Relaxed structures: Fm-3m VN(100) on P63/mmc AlTi4N3(0001)

7 cells of VN(100) on 8 of AlTi4N3(0001), with [011] along [11-20]; the film is strained by +2.8% and +1.7% in the plane and −1.0% along its normal. The learned potential PET-MAD placed the film on the substrate, for up to three pairs of terminations. DFT then relaxed up to 6 Å on each side of the interface, with the rest of the substrate held and the rest of the film rigid, and the same atoms of each slab alone.

The interface (8 Al, 66 N, 32 Ti and 42 V atoms), relaxed in r2SCAN+rVV10:
148
Lattice="2.9785 0 0 0 20.6355 0 0 0 35.84" pbc="T T F"
Al 1.485 0.855 7.059
Al 2.974 3.435 7.059
Al 1.485 6.014 7.059
Al 2.974 8.594 7.059
Al 1.485 11.173 7.059
Al 2.974 13.752 7.059
Al 1.485 16.332 7.059
Al 2.974 18.911 7.059
Ti 2.974 -0.001 9.28
Ti 1.485 2.578 9.28
Ti 2.974 5.158 9.28
Ti 1.485 7.737 9.28
Ti 2.974 10.316 9.28
Ti 1.485 12.896 9.28
Ti 2.974 15.475 9.28
Ti 1.485 18.055 9.28
N 2.975 1.719 10.433
N 1.486 4.298 10.433
N 2.975 6.878 10.433
N 1.486 9.457 10.433
N 2.975 12.037 10.433
N 1.486 14.616 10.433
N 2.975 17.196 10.433
N 1.486 19.775 10.433
Ti 1.482 0.859 11.628
Ti 2.972 3.438 11.628
Ti 1.482 6.018 11.628
Ti 2.972 8.597 11.628
Ti 1.482 11.177 11.628
Ti 2.972 13.756 11.628
Ti 1.482 16.335 11.628
Ti 2.972 18.915 11.628
N 2.973 0.003 12.848
N 1.484 2.584 12.861
N 2.972 5.146 12.865
N 1.483 7.746 12.866
N 2.971 10.327 12.886
N 1.483 12.905 12.903
N 2.973 15.475 12.893
N 1.484 18.056 12.866
Ti 2.973 1.716 14.09
Ti 1.483 4.294 14.122
Ti 2.972 6.86 14.095
Ti 1.482 9.453 14.134
Ti 2.974 17.204 14.138
Ti 1.484 19.797 14.082
Ti 2.971 12.035 14.191
Ti 1.485 14.636 14.183
N 1.486 0.849 15.226
N 2.974 18.974 15.247
N 2.973 3.408 15.325
N 1.482 5.953 15.318
N 2.969 8.579 15.337
N 1.48 11.16 15.347
N 1.485 16.386 15.324
N 2.973 13.806 15.398
Ti 1.48 7.595 16.446
Ti 2.978 0.05 16.533
Ti 1.485 2.511 16.504
Ti 2.965 10.257 16.537
Ti 1.486 18.205 16.461
Ti 2.97 5.1 16.575
Ti 1.482 12.914 16.567
Ti 2.975 15.604 16.558
N 1.482 4.178 17.743
N 1.49 0.97 17.788
N 2.968 7.035 17.886
N 0.004 18.859 18.007
N 2.978 12.968 18.282
N 2.962 10.068 18.565
N 0.007 15.815 18.584
V 1.477 5.866 18.832
V 1.472 8.689 18.776
V 1.466 11.435 18.805
V 1.478 14.387 18.818
V 1.506 17.119 18.758
V 1.496 20.062 18.772
V 2.973 3.354 18.89
N 1.494 2.813 20.369
V 2.967 7.219 20.647
V 0.004 10.244 20.631
V 0.033 13.076 20.573
V 0.035 16.154 20.616
N 1.508 20.517 20.614
N 1.486 8.708 20.72
N 1.508 11.65 20.747
N 1.514 14.561 20.747
N 1.516 17.572 20.717
V 2.973 4.49 20.826
N 1.482 5.822 20.758
V 0.016 18.971 20.81
V 0.013 1.383 20.851
N 0.024 1.35 22.742
V 1.514 2.79 22.657
N 2.953 7.242 22.685
N 2.926 10.148 22.711
N 2.97 13.073 22.688
N 0.033 16.029 22.701
N 0.029 19.026 22.74
V 1.516 20.47 22.667
N 0.019 4.273 22.788
V 1.49 5.828 22.814
V 1.387 8.678 22.807
V 1.391 11.585 22.804
V 1.507 14.459 22.781
V 1.531 17.4 22.813
V 0.023 1.357 24.756
N 1.512 2.832 24.756
V 0.023 4.305 24.756
N 1.512 5.779 24.756
V 0.023 7.253 24.756
N 1.512 8.727 24.756
V 0.023 10.201 24.756
N 1.512 11.675 24.756
V 0.023 13.149 24.756
N 1.512 14.623 24.756
V 0.023 16.097 24.756
N 1.512 17.571 24.756
V 0.023 19.045 24.756
N 1.512 20.519 24.756
N 0.033 1.361 26.776
N 0.033 4.309 26.776
N 0.033 7.256 26.776
N 0.033 10.204 26.776
N 0.033 13.152 26.776
N 0.033 16.1 26.776
N 0.033 19.048 26.776
V 1.522 2.833 26.857
V 1.522 5.781 26.857
V 1.522 8.729 26.857
V 1.522 11.677 26.857
V 1.522 14.625 26.857
V 1.522 17.573 26.857
V 1.522 20.521 26.857
V 0.027 1.36 28.654
V 0.027 4.308 28.654
V 0.027 7.256 28.654
V 0.027 10.204 28.654
V 0.027 13.152 28.654
V 0.027 16.1 28.654
V 0.027 19.048 28.654
N 1.52 2.837 28.879
N 1.52 5.785 28.879
N 1.52 8.733 28.879
N 1.52 11.681 28.879
N 1.52 14.629 28.879
N 1.52 17.576 28.879
N 1.52 20.524 28.879

The strained slab of Fm-3m VN(100) alone (42 N and 42 V atoms), relaxed in r2SCAN+rVV10:
84
Lattice="2.9785 0 0 0 20.6355 0 0 0 24" pbc="T T F"
N 0.348 7.087 6.767
N 0.393 12.958 6.801
N 0.417 18.83 6.781
N 0.095 1.165 6.927
N 0.061 4.123 6.89
N 0.222 10.007 7.023
N 0.272 15.896 7.016
V 1.276 2.656 7.118
V 1.858 5.768 7.089
V 1.84 8.472 7.126
V 1.896 11.614 7.14
V 1.9 14.322 7.14
V 1.912 17.444 7.126
V 1.927 20.15 7.107
V 0.154 4.028 8.918
V 0.113 7.059 8.858
V 0.177 12.939 8.898
V 0.178 18.839 8.868
V 0.154 1.27 8.981
N 1.652 2.645 9.039
N 1.64 5.577 8.977
N 1.636 8.525 9.013
N 1.669 11.479 9.025
N 1.687 14.419 9.019
N 1.683 17.372 9.011
N 1.691 20.323 8.984
V 0.099 9.995 9.085
V 0.135 15.905 9.08
N 0.264 1.115 11.026
N 0.189 4.111 11.017
N 0.174 7.056 10.982
V 1.849 8.531 11.042
N 0.339 12.956 10.987
N 0.289 18.818 10.973
V 1.87 2.602 11.095
V 1.521 5.618 11.087
N 0.307 10.014 11.069
V 1.901 11.542 11.081
V 1.895 14.38 11.072
N 0.327 15.895 11.07
V 1.894 17.395 11.057
V 1.76 20.189 11.094
V 0.185 1.167 13.04
N 1.675 2.641 13.04
V 0.185 4.115 13.04
N 1.675 5.589 13.04
V 0.185 7.063 13.04
N 1.675 8.537 13.04
V 0.185 10.011 13.04
N 1.675 11.485 13.04
V 0.185 12.959 13.04
N 1.675 14.433 13.04
V 0.185 15.907 13.04
N 1.675 17.381 13.04
V 0.185 18.855 13.04
N 1.675 20.329 13.04
N 0.195 1.17 15.06
V 1.684 2.643 15.141
N 0.195 4.118 15.06
V 1.684 5.591 15.141
N 0.195 7.066 15.06
V 1.684 8.539 15.141
N 0.195 10.014 15.06
V 1.684 11.487 15.141
N 0.195 12.962 15.06
V 1.684 14.435 15.141
N 0.195 15.91 15.06
V 1.684 17.383 15.141
N 0.195 18.858 15.06
V 1.684 20.331 15.141
V 0.189 1.17 16.939
V 0.189 4.118 16.939
V 0.189 7.066 16.939
V 0.189 10.014 16.939
V 0.189 12.962 16.939
V 0.189 15.91 16.939
V 0.189 18.858 16.939
N 1.683 2.647 17.163
N 1.683 5.595 17.163
N 1.683 8.542 17.163
N 1.683 11.49 17.163
N 1.683 14.438 17.163
N 1.683 17.386 17.163
N 1.683 20.334 17.163
